Relaxed point defects in InBr5Cs2 (P4/mmm)

Each is one defect in a periodic cell, named by the atoms that it adds and removes. Nearby atoms may have rearranged, and its site needn't be the most stable one. Unless it was free, the lattice is the bulk crystal's, which may come from another functional.

Cs in place of one Br atom (Br29Cs13In6, charge +2), loosely relaxed in r2SCAN+rVV10:
48
Lattice="7.6173 7.6173 0 -7.6173 7.6173 0 0 0 16.3724" pbc="T T T"
Br 1.763 5.606 0.001
Br -5.699 6.026 0.001
Br -7.408 7.818 2.587
Br -0.058 7.559 2.715
Cs 3.729 7.652 2.813
Cs 0.039 11.348 2.816
Cs -0.252 3.922 3.064
Cs -3.695 7.357 3.068
Br -1.862 13.368 5.256
Br -5.755 9.474 5.412
Br 1.891 9.505 5.41
In -0.01 15.221 5.444
Br 1.879 5.754 5.457
In 0.023 7.637 5.492
Br -1.863 9.492 5.452
Br 5.72 9.453 5.465
Br 1.839 13.332 5.472
Br -1.862 5.751 5.679
Cs 0.069 3.78 8.179
Cs 3.832 7.605 8.18
Br 7.57 7.575 8.181
Cs -3.832 7.679 8.181
Br 0.129 7.756 8.18
Cs -0.012 11.45 8.181
Br -1.862 5.748 10.685
Br 1.885 5.752 10.903
In 0.025 7.632 10.868
Br 5.722 9.45 10.901
Br -5.751 9.469 10.95
Br -1.861 9.486 10.916
Br 1.844 13.33 10.887
In -0.007 15.217 10.917
Br 1.893 9.501 10.953
Br -1.86 13.365 11.104
Cs -0.246 3.916 13.295
Cs -3.688 7.349 13.298
Cs 3.733 7.647 13.55
Cs 0.042 11.344 13.546
Br -0.051 7.548 13.644
Br -7.398 7.805 13.774
Br -1.499 1.97 16.36
Br 5.424 5.566 16.368
Br -1.983 5.713 16.368
In 7.259 7.259 16.368
In -0.085 7.539 16.366
Br 1.822 9.371 16.366
Br -1.917 9.482 16.36
Cs -5.296 9.869 16.363

Cs in place of one Br atom (Br29Cs13In6, charge -2), loosely relaxed in r2SCAN+rVV10:
48
Lattice="7.6173 7.6173 0 -7.6173 7.6173 0 0 0 16.3724" pbc="T T T"
Br -2.019 2.055 0.361
Br 2.045 2.058 0.387
Br -2.015 13.181 0.365
Br 2.041 13.175 0.368
Cs 0.005 4.011 2.725
Cs -3.619 7.608 2.737
Br 0.005 7.612 2.731
Cs 3.623 7.61 2.716
Cs 0.006 11.216 2.728
Cs 0.007 15.204 2.726
Br -2.041 2.061 5.044
Br 2.027 2.056 5.072
Br -2.035 13.176 5.07
Br 2.023 13.181 5.09
Br -1.869 5.74 5.518
Br 1.876 5.741 5.515
In 0.003 7.615 5.501
Br -1.872 9.487 5.515
Br 1.876 9.487 5.514
In -0.019 0.018 5.735
Cs 0.005 11.466 8.14
Cs 0.007 3.771 8.155
Cs -3.845 7.61 8.16
Br 0.011 7.617 8.222
Cs 3.841 7.609 8.172
Br -7.609 7.619 8.355
Br -1.977 1.988 10.904
Br 1.971 1.985 10.932
Br -1.883 5.726 10.905
Br 1.878 5.726 10.923
In -0.003 7.618 10.915
Br -1.884 9.505 10.904
Br 1.879 9.505 10.921
Br -1.978 13.238 10.899
Br 1.974 13.241 10.924
In -0.003 15.229 10.913
Br 7.598 7.607 13.471
Br -0.016 7.619 13.609
Cs -0.009 3.768 13.678
Cs -3.847 7.609 13.662
Cs 3.841 7.616 13.665
Cs -0.005 11.465 13.688
In -7.593 7.633 16.089
Br -1.871 5.739 16.314
Br 1.875 5.74 16.304
In 0 7.615 16.331
Br -1.874 9.489 16.317
Br 1.874 9.49 16.31

Cs in place of one Br atom (Br29Cs13In6, charge +1, atomic moments summing to 0.7 μB), relaxed in r2SCAN+rVV10:
48
Lattice="7.6173 7.6173 0 -7.6173 7.6173 0 0 0 16.3724" pbc="T T T"
Br 1.776 5.602 0.002
Br -0.048 7.571 2.725
Br -7.44 7.779 2.706
Cs 3.803 7.66 2.763
Cs 0.051 11.424 2.753
Cs -0.262 3.898 3.019
Cs -3.722 7.335 3.014
Br 5.749 5.751 5.312
Br 1.885 5.765 5.436
In -7.609 7.622 5.437
Br -1.866 9.494 5.424
Br 1.903 9.514 5.373
In 0.031 7.652 5.484
Br -5.715 9.506 5.465
Br 5.713 9.48 5.49
Br 1.873 13.334 5.503
Br -1.857 5.762 5.645
Cs 0.063 3.783 8.18
Cs 3.84 7.602 8.18
Br 7.573 7.579 8.18
Cs -3.828 7.679 8.181
Br 0.121 7.752 8.182
Cs -0.023 11.46 8.182
Br -1.855 5.759 10.715
Br 1.888 5.762 10.924
In -7.607 7.619 10.923
In 0.034 7.649 10.88
Br -5.714 9.504 10.896
Br -1.864 9.49 10.943
Br 5.714 9.477 10.871
Br 1.876 13.332 10.856
Br 1.906 9.51 10.989
Br -1.867 13.365 11.046
Cs -0.259 3.894 13.341
Cs -3.719 7.328 13.349
Br -0.041 7.56 13.639
Cs 3.806 7.657 13.6
Cs 0.055 11.421 13.608
Br -7.438 7.772 13.656
Br -1.713 2.057 16.364
Br 5.405 5.459 16.367
Br -1.956 5.731 16.369
Br -5.622 5.784 16.369
In -0.075 7.547 16.369
Br 1.817 9.389 16.367
Br -1.958 9.46 16.363
Cs -5.387 9.814 16.363
In -0.35 14.869 16.368

Cs in place of one Br atom (Br29Cs13In6, charge -1, atomic moments summing to 0.8 μB), relaxed in r2SCAN+rVV10:
48
Lattice="7.6173 7.6173 0 -7.6173 7.6173 0 0 0 16.3724" pbc="T T T"
Br -1.949 1.98 0.323
Br 1.977 1.982 0.333
Br -1.949 13.254 0.319
Br 1.976 13.251 0.318
Cs 0.006 4.015 2.727
Cs -3.603 7.608 2.738
Br 0.004 7.612 2.727
Cs 3.611 7.61 2.719
Cs 0.006 11.209 2.73
Cs 0.008 15.212 2.726
Br -1.974 1.987 5.098
Br 1.96 1.984 5.118
Br -1.972 13.249 5.123
Br 1.958 13.253 5.136
Br -1.872 5.731 5.502
Br 1.877 5.734 5.498
In 0.002 7.615 5.493
Br -1.875 9.496 5.497
Br 1.878 9.496 5.495
In 7.6 7.631 5.733
Cs 0.008 3.803 8.182
Cs -3.813 7.611 8.181
Br 0.007 7.618 8.209
Cs 3.814 7.611 8.19
Cs 0.006 11.436 8.167
Br -7.6 7.623 8.313
Br 1.94 1.95 10.933
Br -1.944 1.953 10.906
Br -1.882 5.726 10.91
Br 1.877 5.726 10.923
In -0.003 7.618 10.913
Br -1.884 9.505 10.909
Br 1.877 9.507 10.921
Br -1.945 13.273 10.897
Br 1.941 13.276 10.923
In -0.002 15.229 10.911
Br 7.588 7.605 13.512
Cs -0.011 3.799 13.647
Cs -3.818 7.61 13.639
Br -0.013 7.618 13.616
Cs 3.807 7.614 13.639
Cs -0.009 11.432 13.655
In -7.597 7.627 16.091
Br -1.873 5.733 16.335
Br 1.877 5.731 16.325
In 0.001 7.615 16.335
Br -1.875 9.496 16.339
Br 1.878 9.497 16.331

In in place of one Br atom (Br29Cs12In7, charge +2), loosely relaxed in r2SCAN+rVV10:
48
Lattice="7.6173 7.6173 0 -7.6173 7.6173 0 0 0 16.3724" pbc="T T T"
Br -7.459 7.773 2.64
Br -0.106 7.559 2.679
Cs 3.765 7.633 2.797
Cs -0.036 11.376 2.845
Cs -0.146 3.882 3.048
Cs -3.73 7.423 3.14
Br 5.713 5.752 5.296
Br 1.878 9.488 5.338
Br 1.888 5.759 5.425
Br 5.707 9.46 5.445
In 0.021 7.621 5.501
In 7.582 7.6 5.462
Br -5.76 9.456 5.468
Br -1.865 9.48 5.463
Br 1.813 13.323 5.47
Br -1.845 5.732 5.648
Cs 0.058 3.774 8.179
Cs -3.847 7.628 8.181
Cs 3.822 7.62 8.18
Br 7.528 7.552 8.181
Br 0.157 7.747 8.183
Cs -0.038 11.439 8.179
Br -1.845 5.733 10.715
Br 1.891 5.759 10.936
In 0.023 7.62 10.864
In 7.584 7.599 10.899
Br -5.759 9.456 10.889
Br -1.864 9.479 10.902
Br 5.708 9.458 10.915
Br 1.816 13.323 10.891
Br 1.88 9.488 11.024
Br 5.716 5.75 11.065
Cs -3.728 7.423 13.22
Cs -0.144 3.881 13.313
Cs -0.031 11.377 13.517
Cs 3.767 7.633 13.565
Br -0.104 7.56 13.687
Br -7.457 7.773 13.721
Br -1.472 2.054 16.365
Br 1.86 5.472 16.369
Br -1.972 5.674 16.366
Br -5.462 6.469 16.368
In -0.047 7.398 16.369
In 7.372 7.43 16.366
Br -2.199 9.449 16.367
Br 1.667 9.375 16.367
In -4.996 9.882 16.367
Br -1.953 13.198 16.365

In in place of one Br atom (Br29Cs12In7, charge +4), relaxed in r2SCAN+rVV10:
48
Lattice="7.6173 7.6173 0 -7.6173 7.6173 0 0 0 16.3724" pbc="T T T"
Br -1.844 5.641 0.024
Br 1.95 5.749 0.032
Br -5.782 5.845 0.545
Br -1.978 12.951 0.696
Br -0.987 1.192 1.456
Cs -3.529 8.089 2.622
Br -0.127 7.524 2.729
Cs 3.243 7.856 2.733
Cs 0.273 10.831 2.693
In -1.008 14.092 2.671
Cs 0.28 4.136 2.901
Br -6.403 6.579 4.082
Br 5.331 5.696 4.659
Br -1.857 1.919 5.118
Br -2.017 5.872 5.44
In -0.074 7.69 5.524
Br -1.817 9.655 5.471
Br 1.819 5.857 5.556
Br 1.888 9.563 5.556
In 0.233 0.761 5.797
Br -5.367 9.811 5.811
Br -0.163 14.742 7.93
Br -0.069 7.614 8.204
Cs -0.082 3.974 8.334
Cs 3.682 7.624 8.285
Cs -3.719 7.584 8.39
Cs -0.009 11.202 8.397
Br 1.862 5.705 10.848
Br 5.75 9.414 10.838
Br -1.897 5.709 10.894
In -0.007 7.59 10.91
Br -5.789 9.419 10.912
Br 1.883 9.453 10.923
Br -1.861 13.364 10.923
In -0.01 15.209 10.896
Br -1.892 9.459 10.97
Br 1.829 13.364 10.973
Cs -0.057 3.876 13.415
Cs -3.633 7.504 13.466
Cs 3.587 7.532 13.462
Cs 0.036 11.259 13.522
Br -0.002 7.493 13.618
Br 7.137 7.386 13.899
Br -5.377 9.851 15.918
In -6.872 7.897 16.009
Br -1.764 9.447 16.247
Br 1.947 9.456 16.239
In 0.031 7.528 16.3

In in place of one Br atom (Br29Cs12In7, charge -2), relaxed in r2SCAN+rVV10:
48
Lattice="7.6173 7.6173 0 -7.6173 7.6173 0 0 0 16.3724" pbc="T T T"
Br -2.041 5.588 0.038
Br 2.103 9.697 0.021
In 2.662 2.786 1.054
Cs 3.861 7.624 2.479
Cs 0.073 11.52 2.516
Br 0.082 0.157 2.83
Cs -0.437 3.882 2.841
Cs -3.759 7.306 2.841
Br -0.025 7.662 2.803
Br 5.69 5.702 5.303
Br 1.847 5.651 5.419
In -0.001 7.599 5.426
Br -1.926 9.467 5.534
Br 1.906 9.473 5.544
Br 1.833 13.264 5.479
In -0.032 15.192 5.454
Br -1.956 5.678 5.556
Br 5.681 9.452 5.576
Br -5.764 9.427 5.695
Cs -0.049 3.749 8.174
Cs -3.828 7.492 8.172
Br -0.025 7.463 8.15
Cs 3.752 7.487 8.165
Cs -0.043 11.305 8.167
Br -0.189 14.938 8.183
Br -5.725 9.454 10.619
Br 1.925 9.486 10.743
Br -1.91 5.668 10.826
Br -1.911 9.467 10.774
Br 5.716 9.458 10.807
Br 1.89 5.664 10.865
In 0.023 7.601 10.873
Br 1.874 13.28 10.862
In 0.009 15.205 10.903
Br -1.872 13.32 11.094
Br 0.217 0.217 13.528
Cs -3.736 7.361 13.542
Br 0.03 7.687 13.49
Cs -0.26 3.889 13.578
Cs 3.906 7.661 13.827
Cs 0.075 11.525 13.855
Br -2.594 9.744 16.022
Br 2.053 5.208 16.084
Br -1.878 2.061 16.334
In -0.11 7.682 16.325
Br -1.586 13.631 16.348
In 0.537 0.555 16.364
Br -5.547 5.774 16.367

In in place of one Br atom (Br29Cs12In7, charge +1, atomic moments summing to 0.7 μB), relaxed in r2SCAN+rVV10:
48
Lattice="7.6173 7.6173 0 -7.6173 7.6173 0 0 0 16.3724" pbc="T T T"
In -5.143 10.052 0.018
Br 0.151 0.161 2.651
Br -0.045 7.599 2.77
Cs 3.757 7.664 2.757
Cs 0.033 11.366 2.794
Cs -0.186 3.903 2.977
Cs -3.701 7.43 3.029
Br 5.733 5.754 5.298
Br 1.897 5.736 5.439
Br -5.754 9.469 5.446
Br 1.901 9.5 5.43
Br 5.72 9.47 5.446
In 0.021 7.622 5.478
In 7.596 7.607 5.451
Br -1.878 9.493 5.481
Br 1.841 13.342 5.457
Br -1.871 5.724 5.61
Cs 0.052 3.788 8.178
Br 7.547 7.548 8.18
Cs -3.83 7.633 8.179
Cs 3.802 7.596 8.18
Br 0.09 7.655 8.182
Cs -0.018 11.408 8.18
Br -1.872 5.724 10.752
Br 1.896 5.735 10.923
In 0.02 7.621 10.886
In 7.597 7.608 10.91
Br -5.754 9.469 10.911
Br -1.879 9.493 10.88
Br 1.901 9.5 10.933
Br 5.721 9.469 10.914
Br 1.842 13.342 10.904
Br 5.734 5.754 11.062
Cs -3.703 7.435 13.331
Cs -0.182 3.903 13.384
Br -0.048 7.598 13.593
Cs 3.757 7.661 13.602
Cs 0.033 11.366 13.564
Br 0.151 0.163 13.713
Br -1.635 1.918 16.369
Br 2.007 5.386 16.365
Br -1.992 5.547 16.368
Br -5.573 6.209 16.367
In 7.377 7.39 16.368
In -0.037 7.476 16.368
Br -2.412 9.564 16.362
Br 1.873 9.554 16.366
Br -1.951 13.15 16.368

In in place of one Br atom (Br29Cs12In7, charge +3, atomic moments summing to 0.7 μB), relaxed in r2SCAN+rVV10:
48
Lattice="7.6173 7.6173 0 -7.6173 7.6173 0 0 0 16.3724" pbc="T T T"
Br 1.879 5.785 0.03
Br -1.933 5.732 0.056
Br -1.42 1.63 0.72
Br -5.942 6.202 0.721
Br -2.084 13.098 0.936
In -0.673 14.461 2.572
Br -0.104 7.531 2.75
Cs 3.345 7.792 2.8
Cs -3.582 8.131 2.783
Cs 0.207 10.922 2.769
Cs 0.26 4.039 2.857
Br -5.889 6.059 4.632
Br 5.776 5.888 4.834
Br -1.763 1.902 5.028
Br -1.936 5.809 5.422
Br 1.892 5.796 5.508
In -0.017 7.636 5.526
Br -1.804 9.596 5.539
In 0.155 0.295 5.576
Br 2.03 2.055 5.613
Br 1.905 9.525 5.577
Br -0.167 14.901 8.04
Cs -0.109 3.829 8.236
Br -0.037 7.549 8.201
Cs 3.689 7.543 8.273
Cs -3.779 7.574 8.267
Cs 0.006 11.241 8.329
Br -1.925 5.678 10.839
Br 1.827 5.65 10.899
In -0.021 7.55 10.905
Br -1.907 9.417 10.927
Br 1.87 9.411 10.921
Br 5.701 9.373 10.909
Br -1.886 13.307 10.948
Br 1.81 13.311 10.936
In -0.037 15.17 10.913
Br -5.82 9.39 11.007
Cs -0.192 3.905 13.437
Cs -3.668 7.429 13.446
Cs 3.608 7.502 13.536
Cs 0.005 11.202 13.515
Br -0.032 7.522 13.634
Br -0.356 14.867 13.825
Br -5.263 9.939 15.741
In -7.013 8.211 15.94
In -0.009 7.59 16.341
Br -1.767 9.527 16.315
Br 1.939 9.493 16.305

In in place of one Br atom (Br29Cs12In7, charge -1, atomic moments summing to 0.7 μB), relaxed in r2SCAN+rVV10:
48
Lattice="7.6173 7.6173 0 -7.6173 7.6173 0 0 0 16.3724" pbc="T T T"
Br -5.507 5.723 0.019
In 2.622 2.718 0.935
Cs 3.889 7.656 2.573
Cs 0.048 11.555 2.579
Br -0.039 7.648 2.73
Br 0.144 0.213 2.833
Cs -0.403 3.872 2.874
Cs -3.772 7.33 2.899
Br 5.702 5.715 5.265
Br 1.838 5.671 5.351
In 0.002 7.598 5.416
Br -1.931 5.694 5.536
Br -1.9 9.459 5.489
Br 1.896 9.458 5.474
Br 1.833 13.264 5.49
In -0.021 15.203 5.468
Br 5.686 9.458 5.588
Br -5.75 9.437 5.733
Br 0.007 7.453 8.147
Cs -0.056 3.748 8.177
Cs -3.822 7.481 8.175
Cs 3.748 7.475 8.162
Cs -0.026 11.278 8.159
Br -0.21 14.895 8.17
Br -5.727 9.45 10.608
Br -1.89 9.459 10.804
Br 1.911 9.47 10.797
Br 5.712 9.46 10.79
Br -1.889 5.695 10.851
Br 1.875 5.689 10.931
In 0.022 7.604 10.88
Br 1.875 13.28 10.863
In 0.003 15.201 10.878
Br -1.881 13.32 11.094
Br 0.209 0.227 13.504
Cs -0.211 3.86 13.524
Cs -3.76 7.44 13.507
Br 0.018 7.706 13.558
Cs 3.922 7.687 13.75
Cs 0.084 11.572 13.776
Br 1.988 5.316 16.151
Br -2.343 9.626 16.222
In 0.39 0.455 16.348
Br -1.924 5.688 16.336
In -0.106 7.647 16.32
Br -1.997 2.128 16.365
Br 6.01 6.027 16.356
Br 1.89 9.529 16.37

In in place of one Cs atom (Br30Cs11In7, charge +2), relaxed in r2SCAN+rVV10:
48
Lattice="7.6173 7.6173 0 -7.6173 7.6173 0 0 0 16.3724" pbc="T T T"
In -0.001 7.902 0.04
In -0.001 14.948 0.04
Br -1.839 2.031 0.157
Br 1.846 2.029 0.153
Br -1.838 5.585 0.159
Br 1.845 5.587 0.154
In 0.005 3.808 0.499
Br 0.007 0.078 2.621
Br 0.006 7.54 2.622
Cs 0.003 11.426 2.871
Cs -3.805 7.615 3.014
Cs 3.811 7.62 3.014
Br -1.853 9.5 5.415
Br 1.855 9.5 5.418
Br -1.852 13.353 5.415
Br 1.855 13.353 5.418
In 0.001 0.01 5.495
Br -1.874 5.782 5.481
Br 1.877 5.783 5.481
In 0.001 7.607 5.495
Br -5.74 9.452 5.48
Br 5.743 9.453 5.48
Cs 0.002 3.809 8.047
Cs -3.808 7.618 8.134
Cs 3.809 7.617 8.134
Br 0.001 7.758 8.217
Cs 0.001 11.427 8.183
Br 0.001 15.096 8.216
Br -1.888 5.807 10.867
Br 1.888 5.806 10.869
In 0 7.67 10.885
Br -5.729 9.429 10.869
Br 5.729 9.428 10.868
In 0 15.182 10.885
Br -1.863 9.514 11.068
Br 1.864 9.514 11.068
Br -1.863 13.338 11.067
Br 1.864 13.339 11.067
Cs -0.003 3.809 13.043
Cs -3.809 7.618 13.453
Cs 3.809 7.616 13.453
Cs 0 11.426 13.62
Br -0.002 0.242 13.819
Br -0.003 7.374 13.819
Br -5.575 5.776 16.34
Br 5.575 5.776 16.346
Br -2.043 9.457 16.346
Br 2.042 9.457 16.34

In in place of one Cs atom (Br30Cs11In7, charge +1, atomic moments summing to 0.7 μB), relaxed in r2SCAN+rVV10:
48
Lattice="7.6173 7.6173 0 -7.6173 7.6173 0 0 0 16.3724" pbc="T T T"
Br -1.825 2.01 0.034
Br 1.829 2.009 0.03
Br -1.826 5.607 0.036
Br 1.829 5.607 0.032
In 0.001 7.705 0.03
In 0.001 15.146 0.027
In 0.004 3.807 1.14
Br 0.005 0.186 2.676
Br 0.005 7.432 2.678
Cs 0.003 11.426 2.784
Cs -3.805 7.616 2.915
Cs 3.811 7.618 2.915
Br -1.845 9.514 5.403
Br 1.849 9.514 5.405
Br -1.845 13.339 5.402
Br 1.849 13.339 5.404
In 0.002 0.013 5.477
Br -1.873 5.771 5.538
Br 1.878 5.771 5.539
In 0.002 7.606 5.479
Br -5.74 9.465 5.537
Br 5.744 9.465 5.536
Cs 0.001 3.809 8.073
Cs -3.808 7.617 8.159
Cs 3.809 7.618 8.159
Br 0.001 7.78 8.212
Cs 0.001 11.427 8.168
Br 0 15.075 8.21
Br -1.881 5.777 10.836
Br 1.88 5.777 10.836
Br -5.738 9.457 10.837
Br 5.739 9.459 10.839
In 0 7.651 10.899
In -0.001 15.201 10.898
Br -1.863 9.518 11.013
Br 1.863 9.519 11.014
Br -1.864 13.333 11.011
Br 1.863 13.334 11.012
Cs -0.004 3.807 13.252
Cs -3.809 7.617 13.498
Cs 3.808 7.615 13.498
Cs 0 11.426 13.645
Br -0.002 0.163 13.713
Br -0.002 7.452 13.715
Br -5.659 5.817 16.355
Br 5.662 5.817 16.359
Br -1.956 9.417 16.359
Br 1.958 9.417 16.355
